Relaxed structures from a DFT study of a free-standing (011) film of 8 cation layers cut from polar orthorhombic (Pca21) ZrO2; polar axis c, 1×2 cell, with 1 × (O²⁻ added on the positive face and O²⁻ taken off on the negative face) per 76 Å² cell

They can include metastable forms, forms that only their symmetry keeps from distorting, and reference structures, such as a clean host or a free molecule. Many lattices were held, and may come from another functional. Learned potentials proposed many of the starting structures, and made any amorphous part.

A film (64 O and 32 Zr atoms), relaxed in r2SCAN+rVV10:
96
Lattice="5.2732 0 0 0 14.3499 0 0 0 28" pbc="T T F"
O 0.083 5.445 7.005
O 4.098 1.703 7.488
O 4.014 8.813 7.599
O 1.289 8.926 7.699
O 1.343 2.038 7.881
Zr 5.114 3.586 7.945
Zr 0.036 7.227 7.884
Zr 0.201 0.331 8.023
O 0.888 12.595 7.977
O 3.586 11.616 8.093
Zr 0.019 10.586 8.185
O 3.204 3.975 8.551
Zr 2.738 8.8 9.249
O 3.91 6.896 9.342
O 3.979 14.169 9.295
Zr 2.861 1.823 9.426
O 0.555 4.573 9.508
O 1.299 7.164 9.55
Zr 2.487 12.581 9.457
O 1.398 0.186 9.676
O 1.606 10.584 9.766
Zr 2.457 5.282 9.882
O 4.465 9.851 9.898
O 4.806 2.278 9.958
O 2.202 3.13 10.868
O 3.88 12.277 11.086
O 3.913 5.212 11.324
Zr 5.052 7.079 11.323
Zr 5.084 14.293 11.273
O 1.263 12.606 11.359
Zr 0.222 3.564 11.454
O 3.235 8.174 11.473
Zr 0.153 10.789 11.504
O 3.241 0.758 11.566
O 1.312 5.59 11.681
O 0.707 8.752 12
O 0.59 1.478 12.295
O 4.065 3.415 13.037
O 4.024 10.524 13.003
Zr 2.802 12.452 12.982
Zr 2.495 1.828 13.114
Zr 2.812 5.272 13.19
Zr 2.479 8.905 13.221
O 1.417 10.832 13.24
O 4.667 13.433 13.239
O 1.381 3.696 13.347
O 4.556 6.576 13.341
O 2.011 14.081 13.828
O 1.963 6.987 13.953
O 3.908 1.567 14.721
Zr 5.15 3.428 14.909
O 3.84 8.813 14.885
Zr 5.07 10.657 14.912
Zr 0.205 14.347 14.866
O 1.289 1.84 15.033
O 3.279 11.804 15.046
O 3.342 4.597 15.146
Zr 0.145 7.196 15.1
O 1.19 9.088 15.133
O 0.675 5.173 15.608
O 0.695 12.336 15.603
O 4.039 14.076 16.451
Zr 2.823 1.697 16.573
O 4.014 6.969 16.66
Zr 2.755 8.868 16.708
Zr 2.465 12.468 16.735
O 1.424 0.036 16.827
Zr 2.432 5.35 16.8
O 4.636 2.729 16.916
O 1.411 7.24 16.915
O 4.49 10.22 16.947
O 1.911 3.305 17.382
O 1.899 10.602 17.509
Zr 5.118 14.245 18.198
O 3.849 5.033 18.326
O 3.382 1.039 18.55
O 3.804 12.532 18.546
Zr 5.053 6.932 18.596
O 1.246 5.381 18.681
O 3.346 8.325 18.668
Zr 0.138 3.501 18.78
Zr 5.265 10.725 18.794
O 1.065 12.654 18.813
O 0.652 8.753 19.119
O 0.724 1.408 19.225
Zr 2.538 1.699 20.205
O 3.968 3.212 20.244
Zr 2.777 5.208 20.174
Zr 2.577 12.276 20.189
Zr 2.32 8.862 20.264
O 3.805 10.563 20.275
O 4.509 6.262 20.355
O 1.501 3.514 20.458
O 1.298 10.756 20.582
O 2.076 7.032 20.933
O 2.699 14.124 20.995

A film (64 O and 32 Zr atoms), relaxed in r2SCAN+rVV10:
96
Lattice="5.2732 0 0 0 14.3499 0 0 0 28" pbc="T T F"
O 0.084 5.436 7.01
O 4.099 1.697 7.491
O 4.014 8.8 7.614
O 1.289 8.912 7.713
O 1.344 2.031 7.881
Zr 5.117 3.58 7.948
Zr 0.037 7.213 7.9
Zr 0.203 0.324 8.02
O 0.888 12.588 7.978
O 3.588 11.613 8.091
Zr 0.017 10.574 8.191
O 3.207 3.965 8.559
Zr 2.738 8.785 9.264
O 3.98 14.164 9.294
Zr 2.863 1.817 9.428
O 3.914 6.884 9.358
O 0.557 4.562 9.513
Zr 2.487 12.572 9.453
O 1.305 7.148 9.562
O 1.399 0.18 9.673
O 1.606 10.578 9.767
Zr 2.461 5.27 9.893
O 4.457 9.851 9.904
O 4.809 2.266 9.967
O 2.205 3.126 10.871
O 3.88 12.275 11.087
O 3.915 5.204 11.341
Zr 5.083 14.297 11.265
Zr 5.059 7.069 11.354
O 1.258 12.605 11.36
Zr 0.227 3.554 11.461
O 3.242 8.157 11.486
Zr 0.157 10.781 11.506
O 3.236 0.764 11.56
O 1.31 5.567 11.689
O 0.719 8.75 11.985
O 0.588 1.481 12.303
O 4.031 10.504 13.002
Zr 2.801 12.452 12.97
Zr 2.494 1.812 13.12
O 4.066 3.407 13.052
Zr 2.814 5.283 13.197
Zr 2.476 8.884 13.233
O 1.426 10.817 13.238
O 4.66 13.462 13.223
O 1.396 3.678 13.367
O 4.567 6.574 13.374
O 2.011 14.094 13.823
O 1.952 6.982 13.933
O 3.89 1.565 14.752
Zr 5.146 3.416 14.895
O 3.829 8.788 14.917
Zr 5.078 10.646 14.903
Zr 0.2 14.32 14.869
O 3.301 11.845 14.984
O 1.265 1.818 15.083
O 3.381 4.66 15.159
Zr 0.158 7.151 15.18
O 1.17 9.058 15.156
O 0.709 12.348 15.538
O 0.72 5.127 15.613
O 4.059 14.074 16.482
Zr 2.799 1.644 16.594
Zr 2.763 8.865 16.715
Zr 2.482 12.409 16.694
Zr 2.451 5.28 16.826
O 4.163 6.99 16.828
O 4.571 2.817 16.918
O 1.591 7.154 16.868
O 4.439 10.365 16.895
O 1.431 14.325 16.9
O 1.914 3.246 17.447
O 1.851 10.624 17.412
Zr 5.095 14.143 18.243
O 3.418 1.066 18.588
O 3.719 5.12 18.554
O 1.012 5.249 18.633
O 3.676 12.532 18.555
O 3.538 8.655 18.669
Zr 5.259 3.381 18.786
Zr 5.207 10.602 18.804
Zr 5.01 6.965 18.899
O 0.824 8.73 18.852
O 0.934 12.544 18.952
O 0.684 1.358 19.245
Zr 2.464 5.161 20.149
Zr 2.475 1.645 20.22
Zr 2.343 8.677 20.226
Zr 2.554 12.19 20.221
O 3.839 3.217 20.297
O 3.896 10.646 20.393
O 1.352 3.48 20.515
O 1.29 6.898 20.511
O 3.785 6.87 20.509
O 1.38 10.509 20.554
O 2.657 14.088 20.99
